Relaxed structures from a DFT study of perovskite CaTiO3; (001) film at 0% biaxial strain

They can include metastable forms, forms that only their symmetry keeps from distorting, and reference structures, such as a clean host or a free molecule. Many lattices were held, and may come from another functional. Learned potentials proposed many of the starting structures, and made any amorphous part.

A crystal, started in the perovskite structure (CaTiO3), relaxed in PBEsol while clamped as a (001) film:
{"group": "P2_1/m", "cell": {"a": 5.33, "b": 7.607, "c": 5.433, "beta": 90.05}, "sites": [["Ca", "2e", 0.0096, 0.25, 0.5442], ["Ca", "2e", 0.4906, 0.25, 0.0443], ["O", "2e", 0.0788, 0.75, 0.0202], ["O", "2e", 0.4212, 0.75, 0.5198], ["O", "4f", 0.2081, 0.0416, 0.2912], ["O", "4f", 0.2919, 0.0414, 0.7912], ["Ti", "2a", 0, 0, 0], ["Ti", "2d", 0.5, 0, 0.5]]}

A crystal, started in the perovskite structure (CaTiO3), relaxed in r2SCAN+rVV10 while clamped as a (001) film:
{"group": "P2_1/m", "cell": {"a": 5.344, "b": 7.617, "c": 5.432, "beta": 90.04}, "sites": [["Ca", "2e", 0.0087, 0.25, 0.542], ["Ca", "2e", 0.4914, 0.25, 0.0421], ["O", "2e", 0.077, 0.75, 0.019], ["O", "2e", 0.423, 0.75, 0.5187], ["O", "4f", 0.2085, 0.0404, 0.2909], ["O", "4f", 0.2915, 0.0403, 0.7909], ["Ti", "2a", 0, 0, 0], ["Ti", "2d", 0.5, 0, 0.5]]}

A crystal, started in the perovskite structure (CaTiO3), relaxed in LDA while clamped as a (001) film:
{"group": "P2_1/m", "cell": {"a": 5.273, "b": 7.534, "c": 5.387, "beta": 90.06}, "sites": [["Ca", "2e", 0.0104, 0.25, 0.5469], ["Ca", "2e", 0.4898, 0.25, 0.0469], ["O", "2e", 0.0811, 0.75, 0.0212], ["O", "2e", 0.4189, 0.75, 0.5208], ["O", "4f", 0.2067, 0.0429, 0.2925], ["O", "4f", 0.2933, 0.0427, 0.7925], ["Ti", "2a", 0, 0, 0], ["Ti", "2d", 0.5, 0, 0.5]]}
